Relaxed structures from a DFT study of these cases:
- a regular C-C bond with added O near the interface of SiO2 on the polar faces of 4H-SiC (model 4)
- a regular C-C bond near the interface of SiO2 on the polar faces of 4H-SiC (model 4)

They can include metastable forms and reference structures, such as a clean host or a free molecule. Learned potentials proposed many of the starting structures, and made any amorphous part.

A periodic cell (C92H8O63Si118, charge +2), relaxed in r2SCAN:
281
Lattice="11.0972 0 0 -0.4268 11.089 0 -0.2095 -0.4619 25.8273" pbc="T T T"
C 8.878 4.118 0.646
C 10.204 9.213 0.552
C 1.638 0.391 0.711
C 9.731 1.12 0.719
C 6.705 1.916 0.688
C 0.756 3.328 0.709
C 7.168 9.963 0.683
C 4.172 10.662 0.744
C 3.761 2.572 0.832
C 5.913 4.714 0.812
C 2.938 5.531 0.778
C -0.051 6.277 0.762
C 8.038 7.029 0.792
C 5.062 7.734 0.828
C 2.173 8.558 0.764
Si 6.307 0.15 1.249
Si 0.345 1.606 1.337
Si 8.444 2.37 1.291
Si 2.471 3.814 1.349
Si 10.587 4.566 1.335
Si 1.672 6.786 1.298
Si 9.762 7.519 1.302
Si 0.795 9.745 1.302
Si 8.913 10.456 1.251
Si 3.341 0.838 1.371
Si 7.621 5.301 1.367
Si 4.636 6.004 1.357
Si 6.762 8.237 1.376
Si 5.438 3.054 1.512
Si 3.833 8.969 1.51
C 6.342 0.124 3.198
C 0.357 1.595 3.236
C 8.465 2.345 3.213
C 10.597 4.554 3.239
C 1.655 6.787 3.223
C 9.758 7.521 3.22
C 0.788 9.721 3.217
C 8.906 10.457 3.185
C 3.347 0.843 3.269
C 2.484 3.81 3.258
C 7.617 5.291 3.265
C 4.648 6.014 3.267
C 6.769 8.253 3.268
C 5.47 3.057 3.352
C 3.802 8.982 3.351
Si 9.744 1.099 3.83
Si -0.06 6.288 3.838
Si 10.177 9.235 3.841
Si 7.196 9.982 3.838
Si 1.635 0.358 3.857
Si 6.773 1.829 3.874
Si 3.752 2.57 3.903
Si 0.777 3.321 3.861
Si 8.897 4.059 3.863
Si 5.917 4.795 3.902
Si 2.925 5.539 3.857
Si 8.055 7.022 3.864
Si 5.078 7.739 3.907
Si 2.068 8.495 3.876
Si 4.221 10.723 3.887
C 9.746 1.096 5.744
C -0.065 6.279 5.748
C 1.638 0.357 5.76
C 6.772 1.832 5.773
C 3.766 2.573 5.789
C 0.781 3.315 5.761
C 8.898 4.052 5.764
C 5.916 4.796 5.787
C 2.922 5.54 5.758
C 8.049 7.016 5.767
C 5.066 7.749 5.793
C 2.064 8.497 5.773
C 10.177 9.237 5.751
C 7.194 9.979 5.751
C 4.214 10.719 5.781
Si 8.047 0.605 6.391
Si 5.063 1.347 6.402
Si 2.059 2.082 6.388
Si 10.173 2.817 6.38
Si 7.194 3.558 6.393
Si 4.201 4.304 6.383
Si 1.213 5.043 6.367
Si 9.327 5.779 6.375
Si 6.343 6.519 6.4
Si 3.349 7.262 6.387
Si 0.356 8.004 6.379
Si 8.47 8.746 6.377
Si 5.493 9.483 6.394
Si 2.5 10.223 6.386
Si 10.6 10.961 6.376
C -0.067 -0.124 8.292
C 8.044 0.606 8.302
C 5.063 1.343 8.307
C 2.064 2.081 8.293
C 10.174 2.815 8.296
C 7.19 3.558 8.299
C 4.202 4.3 8.278
C 1.213 5.04 8.273
C 9.322 5.777 8.287
C 6.333 6.519 8.299
C 3.348 7.26 8.295
C 0.356 8.003 8.298
C 8.468 8.745 8.292
C 5.491 9.482 8.307
C 2.501 10.22 8.299
Si 1.645 0.359 8.904
Si 9.741 1.093 8.922
Si 6.767 1.838 8.928
Si 3.778 2.577 8.889
Si 0.787 3.317 8.889
Si 8.895 4.048 8.901
Si 5.906 4.788 8.9
Si 2.925 5.524 8.879
Si -0.066 6.265 8.874
Si 8.037 7.014 8.886
Si 5.058 7.758 8.909
Si 2.072 8.495 8.893
Si 10.172 9.248 8.892
Si 7.195 9.979 8.924
Si 4.21 10.709 8.925
C 1.65 0.359 10.821
C 9.735 1.092 10.844
C 6.765 1.841 10.838
C 3.78 2.574 10.769
C 0.793 3.317 10.793
C 8.89 4.049 10.812
C 5.899 4.785 10.793
C 2.928 5.51 10.773
C -0.062 6.259 10.8
C 8.032 7.013 10.781
C 5.056 7.758 10.815
C 2.072 8.49 10.812
C 10.178 9.253 10.812
C 7.194 9.981 10.841
C 4.208 10.705 10.845
Si 1.678 6.744 11.349
Si 9.736 7.519 11.324
Si 3.372 0.881 11.43
Si 0.351 1.598 11.408
Si 5.462 3.06 11.438
Si 2.517 3.778 11.419
Si 10.593 4.512 11.394
Si 7.596 5.282 11.407
Si 4.625 6.024 11.402
Si 6.766 8.257 11.434
Si 0.796 9.726 11.404
Si 6.342 0.126 11.482
Si 8.461 2.336 11.482
Si 3.783 8.979 11.458
Si 8.884 10.463 11.492
C 9.77 7.516 13.212
C 3.427 1.053 13.341
C 0.334 1.637 13.265
C 2.624 3.672 13.335
C 7.564 5.279 13.292
C 4.598 6.035 13.277
C 1.677 6.702 13.279
C 6.787 8.254 13.332
C 0.866 9.875 13.348
C 6.34 0.132 13.391
C 8.449 2.353 13.414
C 5.316 3.025 13.355
C 10.603 4.525 13.384
C 3.776 8.98 13.432
Si -0.057 6.259 13.49
C 8.886 10.442 13.533
C 3.821 2.57 13.824
Si 1.702 0.56 13.879
Si 0.843 3.298 13.947
Si 5.813 4.778 13.913
Si 2.966 5.434 13.931
Si 8.063 7.003 13.855
Si 2.048 8.429 13.86
Si 10.226 9.181 13.882
Si 9.771 1.13 14.011
Si 6.719 1.87 14.043
Si 8.821 4.097 14.014
Si 5.112 7.696 13.955
Si 4.197 10.77 13.985
Si 7.102 9.952 14.093
C 0.667 9.063 14.903
O 3.92 2.58 15.22
O 8.434 6.996 15.444
O 1.605 0.721 15.528
O 5.706 4.926 15.531
O 2.846 5.476 15.538
O 10.072 1.177 15.636
H 3.206 2.057 15.612
O 0.733 3.154 15.596
O 8.644 4.369 15.63
O 5.386 7.506 15.562
O 4.2 10.616 15.612
O 6.95 1.954 15.656
H 0.865 9.787 15.688
O 6.735 9.891 15.71
Si 0.426 1.663 16.214
Si 8.487 5.755 16.507
Si 5.64 6.211 16.541
Si 5.408 10.228 16.646
Si 2.912 5.541 17.161
Si 6.699 1.893 17.262
O 9.852 5.778 17.339
O 7.081 6.024 17.316
O 1.466 6.207 17.498
O 4.339 6.28 17.498
O 6.146 0.418 17.558
O 5.56 2.967 17.617
O 0.546 1.544 17.782
O 4.856 9.199 17.777
O 3.167 4.15 17.937
O 8.013 1.999 18.214
Si 0.004 6.281 18.229
O -0.37 7.827 18.54
Si 4.46 3.477 18.686
O 10.502 10.433 19.12
Si 0.224 0.926 19.255
Si 4.565 9.636 19.338
O 3.905 -0.26 19.452
O 3.76 2.279 19.454
O 0.069 5.285 19.518
Si -0.027 8.996 19.614
O 5.34 4.368 19.728
O 1.575 9.026 19.75
O 10.101 1.823 19.829
Si 8.476 1.99 19.793
O 5.949 10.042 19.998
O 1.581 0.981 20.126
Si 3.201 0.985 20.196
O 2.255 6.493 20.22
O 4.023 8.385 20.212
O 7.882 3.405 20.358
Si 2.517 8.045 20.633
O 7.947 0.784 20.747
Si 1.089 5.479 20.75
Si 6.414 3.913 20.875
O 8.238 9.29 20.926
O 10.562 8.517 21.073
Si 7.056 10.365 21.093
O 1.807 4.173 21.39
O 5.792 2.605 21.588
O 8.569 6.763 21.72
O 3.642 1.092 21.757
Si 9.141 8.276 21.789
O 6.539 5.148 21.901
O 0.384 6.2 22.015
O 2.124 8.233 22.207
Si 4.564 2.171 22.524
O 6.539 10.082 22.606
Si 7.494 6.119 22.758
Si 2.436 4.384 22.895
O 3.777 3.52 22.952
Si 1.375 7.036 23.027
O 2.601 5.966 23.292
O 6.64 7.387 23.387
O 9.178 8.582 23.395
Si 6.244 8.952 23.736
O 5.195 1.546 23.887
O 8.248 5.187 23.897
O 7.645 2.558 24.046
O 4.637 9.03 23.956
O 2.968 -0.343 24.143
O 1.004 1.44 24.109
O 10.114 3.247 24.093
O 1.458 3.943 24.078
O -0.025 10.067 24.076
O 0.316 7.471 24.174
Si 10.363 8.688 24.507
Si 8.649 3.736 24.574
Si 1.471 0.009 24.676
Si 0.47 2.851 24.685
Si 6.265 2.28 24.858
Si 3.461 9.624 24.874
O 7.038 9.476 25.056
O 5.732 3.838 25.223
O 2.446 8.328 25.204
H 9.528 0.668 25.446
H 2.765 5.078 25.515
H -0.264 5.8 25.494
H 7.789 6.567 25.528
H 3.618 2.121 25.565
H 4.793 7.279 25.562

A periodic cell (C92H8O63Si118, charge +1, net moment 1 μB), relaxed in r2SCAN:
281
Lattice="11.0972 0 0 -0.4268 11.089 0 -0.2095 -0.4619 25.8273" pbc="T T T"
C 8.879 4.126 0.642
C 10.209 9.218 0.552
C 1.64 0.398 0.707
C 9.733 1.128 0.715
C 6.708 1.923 0.686
C 0.756 3.334 0.708
C 7.172 9.967 0.676
C 4.177 10.671 0.738
C 3.763 2.58 0.825
C 5.917 4.719 0.804
C 2.942 5.539 0.774
C -0.049 6.283 0.758
C 8.041 7.037 0.786
C 5.066 7.741 0.822
C 2.18 8.566 0.758
Si 6.31 0.16 1.252
Si 0.345 1.614 1.34
Si 8.445 2.379 1.294
Si 10.587 4.574 1.337
Si 1.673 6.795 1.299
Si 9.764 7.527 1.305
Si 0.797 9.754 1.306
Si 8.915 10.465 1.253
Si 3.342 0.848 1.371
Si 2.471 3.823 1.35
Si 7.624 5.311 1.368
Si 4.638 6.013 1.359
Si 6.765 8.245 1.378
Si 5.439 3.061 1.512
Si 3.837 8.98 1.511
C 6.347 0.134 3.193
C 0.36 1.603 3.232
C 8.468 2.354 3.21
C 10.599 4.563 3.234
C 1.659 6.796 3.216
C 9.762 7.529 3.215
C 0.792 9.73 3.212
C 8.909 10.467 3.18
C 3.352 0.851 3.263
C 5.474 3.065 3.347
C 2.487 3.818 3.252
C 7.622 5.3 3.26
C 4.653 6.022 3.262
C 6.773 8.262 3.263
C 3.807 8.991 3.345
Si 9.748 1.109 3.839
Si -0.055 6.295 3.845
Si 10.182 9.243 3.847
Si 7.201 9.99 3.846
Si 1.64 0.367 3.864
Si 6.779 1.837 3.883
Si 3.757 2.578 3.908
Si 0.78 3.329 3.867
Si 8.902 4.065 3.871
Si 5.923 4.802 3.909
Si 2.93 5.546 3.862
Si 8.06 7.029 3.871
Si 5.084 7.747 3.912
Si 2.074 8.502 3.881
Si 4.228 10.731 3.892
C 9.748 1.11 5.742
C -0.062 6.29 5.74
C 10.179 9.249 5.742
C 7.197 9.991 5.747
C 1.641 0.371 5.754
C 6.777 1.843 5.773
C 3.771 2.583 5.783
C 0.782 3.327 5.753
C 8.901 4.062 5.76
C 5.922 4.806 5.784
C 2.926 5.549 5.75
C 8.052 7.027 5.761
C 5.071 7.76 5.786
C 2.068 8.508 5.764
C 4.22 10.73 5.775
Si 8.053 0.615 6.405
Si 5.068 1.357 6.413
Si 2.062 2.1 6.395
Si 10.178 2.829 6.397
Si 7.203 3.568 6.41
Si 4.207 4.313 6.391
Si 1.216 5.052 6.376
Si 9.331 5.788 6.386
Si 6.346 6.529 6.409
Si 3.355 7.271 6.393
Si 0.36 8.014 6.386
Si 8.474 8.755 6.385
Si 5.498 9.493 6.407
Si 2.505 10.234 6.392
Si 10.604 10.972 6.383
C -0.065 -0.108 8.278
C 8.049 0.618 8.304
C 5.068 1.355 8.308
C 2.066 2.111 8.281
C 10.178 2.829 8.303
C 7.202 3.571 8.308
C 4.21 4.31 8.271
C 1.216 5.053 8.262
C 9.324 5.788 8.279
C 6.332 6.531 8.293
C 3.353 7.271 8.28
C 0.358 8.017 8.28
C 8.468 8.756 8.281
C 5.494 9.495 8.307
C 2.505 10.237 8.284
Si 1.648 0.39 8.897
Si 9.747 1.105 8.944
Si 6.772 1.85 8.946
Si 3.778 2.592 8.901
Si 0.785 3.343 8.922
Si 8.91 4.069 8.94
Si 5.909 4.801 8.914
Si 2.926 5.537 8.886
Si -0.065 6.28 8.891
Si 8.036 7.025 8.897
Si 5.054 7.771 8.924
Si 2.074 8.509 8.898
Si 10.173 9.261 8.9
Si 7.201 9.989 8.943
Si 4.207 10.72 8.943
C 1.656 0.4 10.767
C 6.775 1.85 10.843
C 3.785 2.584 10.771
C 0.787 3.349 10.819
C 8.916 4.072 10.845
C 5.904 4.793 10.796
C 2.931 5.52 10.753
C -0.058 6.277 10.764
C 8.031 7.022 10.767
C 5.051 7.772 10.817
C 2.075 8.502 10.774
C 10.179 9.265 10.78
C 7.203 9.989 10.846
C 4.207 10.712 10.85
C 9.742 1.099 10.851
Si 9.754 7.523 11.341
Si 3.358 0.89 11.439
Si 0.359 1.617 11.425
Si 5.463 3.068 11.447
Si 2.516 3.796 11.431
Si 7.604 5.298 11.425
Si 4.616 6.036 11.402
Si 1.659 6.759 11.364
Si 6.768 8.262 11.442
Si 0.804 9.766 11.37
Si 6.343 0.129 11.495
Si 8.477 2.354 11.501
Si 10.62 4.593 11.507
Si 3.752 8.984 11.49
Si 8.907 10.456 11.53
C 1.695 6.704 13.204
C 9.749 7.519 13.158
C 0.847 9.812 13.211
C 0.346 1.621 13.279
C 2.631 3.675 13.334
C 7.565 5.283 13.308
C 4.596 6.038 13.27
C 6.776 8.252 13.331
C 6.343 0.129 13.396
C 3.399 1.035 13.351
C 8.461 2.365 13.42
C 5.316 3.018 13.359
C 10.646 4.616 13.507
C 3.732 8.98 13.456
C 8.915 10.423 13.553
C 3.796 2.553 13.826
Si 8.099 7.023 13.839
Si 1.662 0.431 13.891
Si 5.813 4.785 13.896
Si 2.929 5.469 13.889
Si 5.086 7.713 13.941
Si 1.902 8.432 13.943
Si 9.777 1.114 14.022
Si 6.734 1.864 14.028
Si 0.857 3.29 13.987
Si 8.864 4.116 14.036
Si 0.002 6.485 13.953
Si 10.353 9.111 13.958
Si 4.184 10.754 13.995
Si 7.134 9.943 14.087
O 3.791 2.449 15.221
C 0.384 8.02 15.167
O 8.426 6.981 15.449
O 1.461 0.441 15.528
O 5.609 4.884 15.53
O 2.804 5.454 15.52
O 0.834 3.037 15.625
H 4.252 3.203 15.616
O 5.365 7.493 15.552
O 4.23 10.613 15.626
O 10.037 1.215 15.652
O 6.928 1.938 15.652
O 8.592 4.351 15.655
O 6.758 9.866 15.71
Si 0.453 1.548 16.197
H 0.387 8.077 16.248
Si 8.442 5.743 16.506
Si 5.584 6.201 16.521
Si 5.433 10.202 16.635
Si 2.87 5.509 17.136
Si 6.704 1.856 17.251
O 7.02 6.005 17.296
O 9.763 5.74 17.418
O 1.417 6.11 17.54
O 4.282 6.277 17.484
O 6.21 0.368 17.578
O 5.513 2.893 17.587
O 0.559 1.468 17.781
O 4.868 9.179 17.777
O 3.179 4.116 17.902
O 7.998 2.027 18.222
Si -0.047 6.216 18.254
O -0.378 7.771 18.582
Si 4.449 3.44 18.672
Si 0.226 0.883 19.245
O 10.48 10.392 19.151
Si 4.569 9.613 19.327
O 3.923 -0.271 19.469
O 3.739 2.282 19.492
O 0.03 5.242 19.565
Si -0.032 8.961 19.624
O 5.367 4.327 19.693
O 10.105 1.791 19.825
Si 8.485 1.982 19.786
O 1.572 9.008 19.751
O 5.95 9.996 20.015
O 1.575 0.938 20.14
Si 3.194 0.965 20.201
O 2.236 6.47 20.235
O 4.018 8.36 20.201
O 7.906 3.393 20.386
Si 2.514 8.024 20.625
O 7.938 0.774 20.734
Si 1.073 5.454 20.767
Si 6.425 3.896 20.86
O 8.253 9.289 20.942
O 10.574 8.493 21.098
Si 7.06 10.355 21.088
O 1.806 4.156 21.409
O 5.798 2.596 21.587
O 8.562 6.757 21.721
O 3.639 1.081 21.768
Si 9.147 8.265 21.798
O 6.529 5.142 21.884
O 0.383 6.174 22.045
O 2.129 8.218 22.205
Si 4.567 2.164 22.517
O 6.548 10.084 22.608
Si 7.48 6.113 22.747
Si 2.449 4.378 22.901
O 3.792 3.519 22.953
Si 1.382 7.026 23.03
O 2.611 5.96 23.304
O 6.629 7.384 23.381
O 9.178 8.563 23.409
Si 6.244 8.952 23.73
O 5.2 1.545 23.887
O 8.231 5.187 23.893
O 7.653 2.555 24.048
O 4.637 9.037 23.953
O 2.964 -0.335 24.142
O 0.983 1.438 24.107
O 10.121 3.273 24.091
O 1.483 3.931 24.094
O -0.026 10.064 24.074
O 0.329 7.471 24.183
Si 10.37 8.683 24.509
Si 8.649 3.743 24.571
Si 1.465 0.011 24.673
Si 0.471 2.856 24.686
Si 6.269 2.282 24.854
Si 3.463 9.635 24.87
O 7.035 9.475 25.054
O 5.74 3.844 25.218
O 2.449 8.339 25.203
H 9.531 0.677 25.442
H 2.768 5.087 25.511
H -0.261 5.805 25.49
H 7.793 6.574 25.523
H 3.62 2.13 25.559
H 4.799 7.286 25.557

A periodic cell (C92H8O63Si118), relaxed in r2SCAN:
281
Lattice="11.0972 0 0 -0.4268 11.089 0 -0.2095 -0.4619 25.8273" pbc="T T T"
C 8.885 4.12 0.642
C 10.214 9.213 0.551
C 1.646 0.392 0.708
C 9.739 1.122 0.716
C 6.714 1.916 0.686
C 0.762 3.328 0.709
C 7.176 9.963 0.678
C 4.181 10.665 0.739
C 3.77 2.574 0.827
C 5.922 4.715 0.809
C 2.947 5.533 0.776
C -0.043 6.278 0.758
C 8.047 7.031 0.787
C 5.072 7.735 0.823
C 2.183 8.559 0.762
Si 6.316 0.151 1.253
Si 0.352 1.607 1.342
Si 8.452 2.371 1.296
Si 10.594 4.568 1.339
Si 1.681 6.787 1.302
Si 9.771 7.519 1.306
Si 0.805 9.746 1.308
Si 8.92 10.458 1.254
Si 3.35 0.84 1.373
Si 2.48 3.816 1.353
Si 7.629 5.303 1.37
Si 4.646 6.005 1.36
Si 6.772 8.238 1.377
Si 5.446 3.056 1.514
Si 3.843 8.97 1.511
C 6.351 0.128 3.194
C 0.365 1.598 3.232
C 8.473 2.349 3.21
C 10.604 4.557 3.234
C 1.664 6.79 3.218
C 9.767 7.524 3.215
C 0.797 9.725 3.212
C 8.914 10.461 3.179
C 3.356 0.846 3.263
C 5.479 3.059 3.348
C 2.492 3.812 3.253
C 7.627 5.294 3.261
C 4.658 6.017 3.263
C 6.778 8.256 3.263
C 3.812 8.985 3.345
Si 9.752 1.104 3.838
Si -0.051 6.291 3.845
Si 10.186 9.238 3.846
Si 7.204 9.985 3.845
Si 1.644 0.362 3.864
Si 6.782 1.832 3.883
Si 3.761 2.573 3.909
Si 0.785 3.324 3.867
Si 8.906 4.061 3.871
Si 5.927 4.798 3.909
Si 2.934 5.542 3.863
Si 8.064 7.024 3.87
Si 5.088 7.742 3.912
Si 2.078 8.498 3.881
Si 4.231 10.726 3.892
C 9.753 1.103 5.74
C -0.056 6.283 5.74
C 10.185 9.242 5.741
C 7.202 9.984 5.745
C 1.647 0.364 5.753
C 6.782 1.837 5.773
C 3.777 2.577 5.782
C 0.788 3.32 5.753
C 8.907 4.055 5.76
C 5.928 4.799 5.783
C 2.932 5.542 5.751
C 8.057 7.019 5.76
C 5.076 7.753 5.785
C 2.074 8.501 5.763
C 4.225 10.723 5.774
Si 8.057 0.609 6.402
Si 5.072 1.351 6.412
Si 2.067 2.094 6.394
Si 10.183 2.823 6.395
Si 7.207 3.563 6.408
Si 4.212 4.307 6.39
Si 1.221 5.047 6.375
Si 9.335 5.783 6.384
Si 6.35 6.523 6.408
Si 3.359 7.266 6.391
Si 0.365 8.008 6.384
Si 8.478 8.749 6.382
Si 5.502 9.487 6.404
Si 2.509 10.228 6.391
Si 10.608 10.966 6.381
C -0.06 -0.116 8.277
C 8.054 0.61 8.302
C 5.074 1.347 8.307
C 2.072 2.103 8.281
C 10.184 2.822 8.301
C 7.208 3.564 8.306
C 4.216 4.302 8.271
C 1.222 5.046 8.261
C 9.33 5.781 8.277
C 6.337 6.523 8.293
C 3.358 7.264 8.28
C 0.364 8.009 8.279
C 8.474 8.748 8.278
C 5.499 9.487 8.305
C 2.51 10.23 8.283
Si 1.654 0.38 8.894
Si 9.754 1.096 8.939
Si 6.779 1.843 8.941
Si 3.786 2.583 8.898
Si 0.792 3.334 8.918
Si 8.917 4.06 8.934
Si 5.916 4.792 8.913
Si 2.934 5.528 8.884
Si -0.057 6.271 8.887
Si 8.043 7.016 8.893
Si 5.06 7.762 8.921
Si 2.082 8.5 8.896
Si 10.18 9.252 8.896
Si 7.208 9.979 8.936
Si 4.214 10.71 8.938
C 1.66 0.393 10.766
C 9.747 1.093 10.847
C 6.779 1.845 10.84
C 3.79 2.576 10.771
C 0.791 3.341 10.817
C 8.921 4.065 10.84
C 5.909 4.785 10.797
C 2.937 5.513 10.752
C -0.052 6.271 10.76
C 8.036 7.014 10.763
C 5.056 7.764 10.818
C 2.081 8.497 10.775
C 10.185 9.257 10.776
C 7.208 9.98 10.84
C 4.212 10.705 10.847
Si 9.761 7.513 11.333
Si 3.364 0.88 11.432
Si 0.365 1.608 11.418
Si 5.469 3.059 11.448
Si 2.522 3.787 11.421
Si 7.611 5.288 11.419
Si 4.624 6.026 11.402
Si 1.665 6.75 11.359
Si 6.775 8.251 11.434
Si 0.809 9.756 11.366
Si 6.353 0.12 11.48
Si 8.484 2.346 11.493
Si 10.625 4.585 11.497
Si 3.76 8.976 11.486
Si 8.913 10.446 11.518
C 1.701 6.697 13.2
C 9.754 7.51 13.151
C 0.849 9.803 13.21
C 3.398 1.027 13.349
C 0.346 1.613 13.276
C 2.632 3.666 13.327
C 7.572 5.275 13.301
C 4.604 6.029 13.274
C 6.781 8.243 13.326
C 6.352 0.122 13.38
C 8.466 2.359 13.418
C 5.314 3.011 13.366
C 10.65 4.61 13.499
C 3.74 8.977 13.469
C 8.919 10.413 13.546
C 3.761 2.571 13.82
Si 8.102 7.014 13.827
Si 1.661 0.424 13.88
Si 5.817 4.774 13.906
Si 2.937 5.464 13.888
Si 0.005 6.478 13.941
Si 5.093 7.706 13.941
Si 1.903 8.425 13.939
Si 10.35 9.105 13.948
Si 9.775 1.104 14.01
Si 6.735 1.863 14.01
Si 0.85 3.287 13.98
Si 8.866 4.115 14.028
Si 4.194 10.756 13.965
Si 7.136 9.937 14.064
O 3.672 2.633 15.22
C 0.382 8.013 15.161
O 8.429 6.978 15.441
O 1.48 0.456 15.527
O 5.678 4.91 15.533
O 2.803 5.484 15.515
O 10.035 1.188 15.646
H 4.096 1.86 15.615
O 6.914 1.92 15.644
O 0.8 3.042 15.622
O 5.366 7.507 15.558
O 4.249 10.735 15.62
O 8.603 4.348 15.653
O 6.747 9.864 15.691
Si 0.445 1.546 16.186
H 0.384 8.066 16.242
Si 8.452 5.744 16.499
Si 5.61 6.209 16.519
Si 5.442 10.227 16.619
Si 2.892 5.5 17.125
Si 6.731 1.858 17.247
O 7.044 6.027 17.313
O 9.781 5.74 17.406
O 1.439 6.109 17.545
O 4.305 6.264 17.484
O 6.257 0.362 17.589
O 5.521 2.862 17.599
O 4.838 9.205 17.746
O 0.554 1.464 17.773
O 3.179 4.12 17.922
O 8.029 2.042 18.211
Si -0.029 6.212 18.242
O -0.366 7.767 18.58
Si 4.457 3.442 18.663
O 10.487 10.388 19.147
Si 0.232 0.879 19.238
Si 4.57 9.615 19.308
O 3.935 -0.262 19.469
O 3.747 2.287 19.496
O 0.039 5.241 19.559
Si -0.025 8.957 19.62
O 5.382 4.325 19.685
O 1.578 9.012 19.748
O 10.113 1.783 19.833
Si 8.494 1.978 19.781
O 5.963 9.969 19.991
O 1.583 0.938 20.131
Si 3.201 0.972 20.203
O 2.245 6.469 20.232
O 4.02 8.36 20.18
O 7.913 3.383 20.39
Si 2.52 8.023 20.618
O 7.933 0.762 20.711
Si 1.081 5.454 20.761
Si 6.431 3.893 20.858
O 8.263 9.284 20.936
O 10.582 8.492 21.096
Si 7.061 10.341 21.073
O 1.812 4.156 21.405
O 5.798 2.598 21.588
O 8.573 6.754 21.722
O 3.642 1.081 21.77
Si 9.156 8.263 21.799
O 6.54 5.141 21.878
O 0.393 6.177 22.038
O 2.141 8.218 22.199
Si 4.571 2.163 22.523
O 6.546 10.072 22.593
Si 7.49 6.108 22.748
Si 2.447 4.377 22.902
O 3.789 3.515 22.957
Si 1.39 7.029 23.028
O 2.617 5.959 23.299
O 6.636 7.38 23.375
O 9.185 8.565 23.406
Si 6.247 8.949 23.729
O 5.207 1.542 23.886
O 8.241 5.178 23.887
O 4.64 9.034 23.947
O 7.655 2.551 24.045
O 2.97 -0.344 24.141
O 1.002 1.438 24.107
O 10.123 3.255 24.09
O 1.472 3.936 24.087
O -0.022 10.067 24.073
O 0.333 7.474 24.174
Si 10.375 8.685 24.513
Si 8.654 3.733 24.576
Si 1.474 0.008 24.678
Si 0.475 2.85 24.691
Si 6.274 2.277 24.86
Si 3.467 9.627 24.874
O 7.04 9.471 25.048
O 5.745 3.838 25.217
O 2.456 8.329 25.2
H 9.536 0.671 25.443
H 2.775 5.081 25.513
H -0.255 5.799 25.491
H 7.799 6.568 25.523
H 3.626 2.124 25.561
H 4.803 7.279 25.557
